Relaxed structures from a DFT study of the reaction Ni* + BCl3(g) → [1 B in Ni's place, with 1 Cl adsorbed]* + NiCl2(g) at a top Ni atom (originally bonded to 5 O) on bare NiO(100)

They can include metastable forms and reference structures, such as a clean host or a free molecule. Learned potentials proposed many of the starting structures, and made any amorphous part.

A slab (BClNi79O80, net moment 2 μB), relaxed in r2SCAN+rVV10 with the first 64 atoms held:
161
Lattice="11.7531 0 0 2.9383 11.7208 0 0 0 27.5" pbc="T T F"
O 0 0.001 6
O 2.938 0.001 6
O 5.876 0.001 6
O 8.815 0.001 6
Ni 1.469 1.471 6.013
Ni 4.407 1.471 6.012
Ni 7.346 1.471 6.012
Ni 10.284 1.471 6.012
O 2.938 2.932 6
O 5.876 2.932 6
O 8.815 2.932 6
O 11.753 2.932 6
Ni 1.469 4.401 6.013
Ni 4.407 4.401 6.013
Ni 7.346 4.401 6.013
Ni 10.284 4.401 6.013
O 2.938 5.862 6
O 5.876 5.862 6
O 8.815 5.862 6
O 11.753 5.862 6
Ni 4.407 7.331 6.013
Ni 7.346 7.331 6.013
Ni 10.284 7.331 6.013
Ni 13.222 7.331 6.013
O 2.938 8.792 6
O 5.877 8.792 6
O 8.815 8.792 6
O 11.753 8.792 6
Ni 4.407 10.261 6.013
Ni 7.346 10.261 6.013
Ni 10.284 10.261 6.013
Ni 13.222 10.261 6.013
Ni 2.938 2.915 8.049
Ni 5.877 2.915 8.049
Ni 8.815 2.915 8.049
Ni 11.753 2.915 8.049
Ni 2.938 5.845 8.049
Ni 5.877 5.845 8.049
Ni 8.815 5.845 8.049
Ni 11.753 5.845 8.049
Ni 2.938 8.775 8.049
Ni 5.877 8.775 8.049
Ni 8.815 8.775 8.049
Ni 11.753 8.775 8.049
Ni 2.938 11.705 8.049
Ni 5.876 11.705 8.049
Ni 8.815 11.705 8.049
Ni 11.753 11.705 8.049
O 1.469 1.448 8.062
O 4.407 1.448 8.061
O 7.346 1.448 8.061
O 10.284 1.448 8.062
O 1.469 4.378 8.062
O 4.407 4.378 8.062
O 7.346 4.378 8.062
O 10.284 4.378 8.062
O 4.407 7.308 8.062
O 7.346 7.308 8.062
O 10.284 7.308 8.062
O 13.222 7.308 8.062
O 4.407 10.238 8.062
O 7.346 10.238 8.062
O 10.284 10.238 8.062
O 13.222 10.238 8.062
Ni 1.473 1.442 10.139
Ni 4.41 1.443 10.136
Ni 7.348 1.441 10.128
Ni 10.288 1.439 10.134
O 2.94 2.907 10.136
O 5.883 2.905 10.127
O 8.819 2.9 10.119
O 11.757 2.901 10.132
Ni 1.463 4.357 10.131
Ni 4.418 4.362 10.131
Ni 7.347 4.374 10.131
Ni 10.28 4.368 10.126
O 2.945 5.843 10.118
O 8.811 5.84 10.125
O 11.756 5.832 10.114
Ni 4.409 7.299 10.101
Ni 7.343 7.305 10.147
Ni 10.281 7.306 10.127
Ni 13.214 7.305 10.127
O 2.953 8.764 10.129
O 8.813 8.768 10.128
O 11.759 8.771 10.137
Ni 4.42 10.239 10.136
Ni 7.347 10.233 10.134
Ni 10.285 10.229 10.137
Ni 13.216 10.24 10.125
O 2.941 11.692 10.135
O 5.877 11.699 10.132
O 8.817 11.698 10.126
O 11.755 11.695 10.129
O 5.853 5.859 10.158
O 5.855 8.748 10.161
Ni 2.904 5.763 12.133
O 1.472 1.436 12.211
O 4.413 1.447 12.2
O 7.358 1.431 12.194
O 10.297 1.418 12.204
Ni 2.94 2.913 12.241
Ni 5.886 2.9 12.213
Ni 8.825 2.885 12.205
Ni 11.756 2.897 12.223
O 7.365 4.347 12.17
O 10.275 4.346 12.177
O 1.467 4.352 12.228
O 4.416 4.379 12.194
Ni 8.817 5.831 12.213
Ni 11.749 5.822 12.17
O 7.349 7.305 12.212
O 10.285 7.305 12.179
O 13.255 7.297 12.191
Ni 11.767 8.732 12.241
Ni 2.908 8.811 12.156
Ni 8.822 8.764 12.222
O 4.41 10.222 12.21
O 10.306 10.22 12.206
O 13.227 10.218 12.21
O 7.369 10.254 12.18
Ni 2.954 11.688 12.231
Ni 5.889 11.706 12.221
Ni 8.83 11.7 12.213
Ni 11.754 11.69 12.21
Ni 5.911 5.821 12.272
Ni 5.917 8.795 12.284
O 4.418 7.339 12.5
B 3.713 7.309 13.745
O 11.655 5.794 14.123
O 3.205 6.087 14.129
Ni 10.265 4.33 14.237
O 8.83 5.813 14.242
Ni 10.251 7.264 14.236
O 3.176 8.49 14.234
O 2.935 0.02 14.259
Ni 1.484 1.435 14.265
Ni 7.353 1.417 14.252
Ni 10.301 1.395 14.26
Ni 4.409 1.455 14.26
O 8.837 2.843 14.257
O 5.875 2.86 14.251
O 11.744 2.856 14.264
O 2.943 2.972 14.272
Ni 7.399 4.311 14.253
Ni 4.495 4.412 14.26
O 6.035 5.69 14.256
Ni 7.292 7.279 14.284
O 8.865 8.745 14.259
O 11.819 8.735 14.299
O 6.05 8.894 14.279
Ni 4.52 10.169 14.266
Ni 10.298 10.197 14.261
Ni 13.186 10.231 14.251
Ni 7.419 10.256 14.264
O 2.941 11.588 14.274
O 8.848 11.698 14.258
O 11.76 11.663 14.26
Ni 1.385 4.354 14.423
Ni 13.094 7.12 14.518
Cl 1.498 5.635 16.451

A slab (BClNi79O80, net moment 2 μB), relaxed in r2SCAN+rVV10 with the first 64 atoms held:
161
Lattice="11.7531 0 0 2.9383 11.7208 0 0 0 27.5" pbc="T T F"
O 0 0.001 6
O 2.938 0.001 6
O 5.876 0.001 6
O 8.815 0.001 6
Ni 1.469 1.471 6.013
Ni 4.407 1.471 6.012
Ni 7.346 1.471 6.012
Ni 10.284 1.471 6.012
O 2.938 2.932 6
O 5.876 2.932 6
O 8.815 2.932 6
O 11.753 2.932 6
Ni 1.469 4.401 6.013
Ni 4.407 4.401 6.013
Ni 7.346 4.401 6.013
Ni 10.284 4.401 6.013
O 2.938 5.862 6
O 5.876 5.862 6
O 8.815 5.862 6
O 11.753 5.862 6
Ni 4.407 7.331 6.013
Ni 7.346 7.331 6.013
Ni 10.284 7.331 6.013
Ni 13.222 7.331 6.013
O 2.938 8.792 6
O 5.877 8.792 6
O 8.815 8.792 6
O 11.753 8.792 6
Ni 4.407 10.261 6.013
Ni 7.346 10.261 6.013
Ni 10.284 10.261 6.013
Ni 13.222 10.261 6.013
Ni 2.938 2.915 8.049
Ni 5.877 2.915 8.049
Ni 8.815 2.915 8.049
Ni 11.753 2.915 8.049
Ni 2.938 5.845 8.049
Ni 5.877 5.845 8.049
Ni 8.815 5.845 8.049
Ni 11.753 5.845 8.049
Ni 2.938 8.775 8.049
Ni 5.877 8.775 8.049
Ni 8.815 8.775 8.049
Ni 11.753 8.775 8.049
Ni 2.938 11.705 8.049
Ni 5.876 11.705 8.049
Ni 8.815 11.705 8.049
Ni 11.753 11.705 8.049
O 1.469 1.448 8.062
O 4.407 1.448 8.061
O 7.346 1.448 8.061
O 10.284 1.448 8.062
O 1.469 4.378 8.062
O 4.407 4.378 8.062
O 7.346 4.378 8.062
O 10.284 4.378 8.062
O 4.407 7.308 8.062
O 7.346 7.308 8.062
O 10.284 7.308 8.062
O 13.222 7.308 8.062
O 4.407 10.238 8.062
O 7.346 10.238 8.062
O 10.284 10.238 8.062
O 13.222 10.238 8.062
Ni 1.474 1.444 10.127
Ni 4.406 1.44 10.138
Ni 7.345 1.44 10.133
Ni 10.279 1.441 10.124
O 2.941 2.909 10.127
O 5.876 2.904 10.132
O 8.812 2.906 10.12
O 11.751 2.902 10.119
Ni 1.473 4.371 10.131
Ni 4.41 4.37 10.146
Ni 7.342 4.37 10.133
Ni 10.283 4.37 10.129
O 8.814 5.836 10.132
O 11.753 5.833 10.128
Ni 4.409 7.296 10.099
Ni 7.351 7.291 10.136
Ni 10.285 7.303 10.138
Ni 13.216 7.291 10.133
O 2.946 8.757 10.119
O 5.872 8.756 10.127
O 8.808 8.765 10.136
O 11.755 8.765 10.136
Ni 4.41 10.241 10.127
Ni 7.354 10.24 10.127
Ni 10.285 10.226 10.14
Ni 13.208 10.238 10.132
O 2.935 11.691 10.114
O 5.883 11.691 10.134
O 8.816 11.691 10.131
O 11.749 11.695 10.131
O 2.963 5.859 10.159
O 5.858 5.859 10.16
Ni 2.881 8.794 12.138
O 1.478 1.435 12.182
O 4.402 1.41 12.204
O 7.346 1.422 12.199
O 10.271 1.436 12.178
Ni 2.945 2.894 12.219
Ni 5.873 2.887 12.225
Ni 8.816 2.89 12.204
Ni 11.747 2.891 12.199
O 1.455 4.348 12.171
O 7.363 4.343 12.177
O 4.412 4.358 12.215
O 10.283 4.363 12.191
Ni 8.821 5.824 12.217
Ni 11.751 5.825 12.214
O 7.336 7.3 12.209
O 10.284 7.302 12.206
O 13.235 7.288 12.198
Ni 8.816 8.75 12.232
Ni 5.926 8.791 12.155
Ni 11.763 8.759 12.245
O 4.414 10.194 12.192
O 7.339 10.222 12.214
O 10.28 10.216 12.214
O 13.213 10.219 12.227
Ni 2.937 11.686 12.172
Ni 5.855 11.677 12.24
Ni 8.821 11.688 12.216
Ni 11.755 11.68 12.227
Ni 2.927 5.797 12.273
Ni 5.901 5.789 12.279
O 4.448 7.285 12.501
B 4.421 7.983 13.75
O 11.739 0.055 14.127
O 3.196 8.487 14.133
Ni 1.467 1.441 14.236
Ni 10.273 1.435 14.239
O 11.732 2.886 14.242
Ni 10.284 4.351 14.247
O 11.728 5.828 14.25
O 5.601 8.522 14.238
Ni 4.402 1.415 14.265
Ni 7.342 1.404 14.257
O 2.948 2.835 14.257
O 5.87 2.827 14.258
O 8.827 2.867 14.256
Ni 1.441 4.293 14.253
Ni 7.376 4.277 14.26
Ni 4.408 4.397 14.29
O 6.01 5.646 14.27
O 2.816 5.653 14.26
O 8.85 5.829 14.252
Ni 7.298 7.172 14.259
Ni 13.276 7.188 14.258
Ni 10.294 7.282 14.263
O 8.733 8.75 14.275
O 11.814 8.742 14.28
Ni 10.301 10.184 14.265
Ni 7.376 10.252 14.254
O 5.869 11.621 14.298
O 8.824 11.653 14.262
O 11.736 11.677 14.266
Ni 13.233 10.301 14.433
Ni 4.256 10.341 14.519
Cl 2.762 10.189 16.457

A slab (BClNi79O80, net moment 2 μB), relaxed in r2SCAN+rVV10 with the first 64 atoms held:
161
Lattice="11.7531 0 0 2.9383 11.7208 0 0 0 27.5" pbc="T T F"
O 0 0.001 6
O 2.938 0.001 6
O 5.876 0.001 6
O 8.815 0.001 6
Ni 1.469 1.471 6.013
Ni 4.407 1.471 6.012
Ni 7.346 1.471 6.012
Ni 10.284 1.471 6.012
O 2.938 2.932 6
O 5.876 2.932 6
O 8.815 2.932 6
O 11.753 2.932 6
Ni 1.469 4.401 6.013
Ni 4.407 4.401 6.013
Ni 7.346 4.401 6.013
Ni 10.284 4.401 6.013
O 2.938 5.862 6
O 5.876 5.862 6
O 8.815 5.862 6
O 11.753 5.862 6
Ni 4.407 7.331 6.013
Ni 7.346 7.331 6.013
Ni 10.284 7.331 6.013
Ni 13.222 7.331 6.013
O 2.938 8.792 6
O 5.877 8.792 6
O 8.815 8.792 6
O 11.753 8.792 6
Ni 4.407 10.261 6.013
Ni 7.346 10.261 6.013
Ni 10.284 10.261 6.013
Ni 13.222 10.261 6.013
Ni 2.938 2.915 8.049
Ni 5.877 2.915 8.049
Ni 8.815 2.915 8.049
Ni 11.753 2.915 8.049
Ni 2.938 5.845 8.049
Ni 5.877 5.845 8.049
Ni 8.815 5.845 8.049
Ni 11.753 5.845 8.049
Ni 2.938 8.775 8.049
Ni 5.877 8.775 8.049
Ni 8.815 8.775 8.049
Ni 11.753 8.775 8.049
Ni 2.938 11.705 8.049
Ni 5.876 11.705 8.049
Ni 8.815 11.705 8.049
Ni 11.753 11.705 8.049
O 1.469 1.448 8.062
O 4.407 1.448 8.061
O 7.346 1.448 8.061
O 10.284 1.448 8.062
O 1.469 4.378 8.062
O 4.407 4.378 8.062
O 7.346 4.378 8.062
O 10.284 4.378 8.062
O 4.407 7.308 8.062
O 7.346 7.308 8.062
O 10.284 7.308 8.062
O 13.222 7.308 8.062
O 4.407 10.238 8.062
O 7.346 10.238 8.062
O 10.284 10.238 8.062
O 13.222 10.238 8.062
Ni 1.472 1.439 10.134
Ni 4.41 1.441 10.131
Ni 7.349 1.443 10.129
Ni 10.287 1.438 10.132
O 2.938 2.912 10.129
O 5.878 2.91 10.126
O 8.819 2.907 10.122
O 11.754 2.905 10.128
Ni 1.463 4.361 10.12
Ni 4.42 4.364 10.131
Ni 7.35 4.374 10.133
Ni 10.283 4.373 10.133
O 2.949 5.846 10.126
O 8.815 5.836 10.129
O 11.763 5.834 10.13
Ni 4.41 7.298 10.1
Ni 7.344 7.303 10.15
Ni 10.281 7.303 10.131
Ni 13.213 7.304 10.13
O 2.947 8.754 10.132
O 8.809 8.764 10.128
O 11.757 8.767 10.125
Ni 4.419 10.237 10.138
Ni 7.346 10.229 10.134
Ni 10.28 10.234 10.13
Ni 13.216 10.244 10.134
O 2.947 11.69 10.131
O 5.881 11.697 10.13
O 8.817 11.7 10.122
O 11.757 11.699 10.125
O 5.855 5.857 10.16
O 5.85 8.745 10.162
Ni 2.919 5.763 12.146
O 1.476 1.446 12.197
O 4.409 1.447 12.196
O 7.351 1.442 12.187
O 10.292 1.428 12.197
Ni 2.951 2.898 12.221
Ni 5.89 2.898 12.213
Ni 8.831 2.889 12.21
Ni 11.75 2.884 12.207
O 7.375 4.347 12.176
O 1.473 4.368 12.2
O 4.414 4.377 12.201
O 10.303 4.361 12.198
Ni 8.823 5.83 12.223
Ni 11.751 5.833 12.216
O 7.344 7.296 12.217
O 10.289 7.286 12.186
O 13.252 7.284 12.217
Ni 2.909 8.829 12.163
Ni 8.816 8.762 12.222
Ni 11.747 8.771 12.202
O 4.418 10.213 12.212
O 7.362 10.245 12.175
O 10.282 10.232 12.188
O 13.224 10.222 12.219
Ni 2.944 11.681 12.229
Ni 5.884 11.697 12.219
Ni 8.824 11.701 12.209
Ni 11.757 11.686 12.212
Ni 5.919 5.812 12.279
Ni 5.906 8.782 12.287
O 4.409 7.27 12.522
B 3.716 7.273 13.771
Ni 7.352 1.42 14.25
Ni 1.421 4.281 14.234
O 3.168 6.078 14.223
Ni 10.256 7.285 14.248
O 3.176 8.471 14.19
O 8.838 8.746 14.25
O 11.706 8.726 14.196
O 2.977 11.657 14.232
O 8.831 11.7 14.25
O 11.722 11.701 14.223
O 2.94 0.011 14.252
Ni 1.474 1.403 14.254
Ni 4.414 1.438 14.255
Ni 10.297 1.384 14.261
O 5.874 2.858 14.251
O 8.851 2.858 14.255
O 11.746 2.867 14.254
O 2.944 2.981 14.264
Ni 7.416 4.31 14.261
Ni 10.289 4.338 14.255
Ni 4.514 4.4 14.261
O 6.045 5.682 14.268
O 8.865 5.811 14.256
O 11.81 5.785 14.266
Ni 7.291 7.286 14.291
Ni 13.107 7.334 14.309
O 6.027 8.886 14.275
Ni 4.486 10.171 14.287
Ni 10.286 10.213 14.258
Ni 7.4 10.25 14.261
Ni 13.16 10.285 14.451
Cl 13.365 9.89 16.62
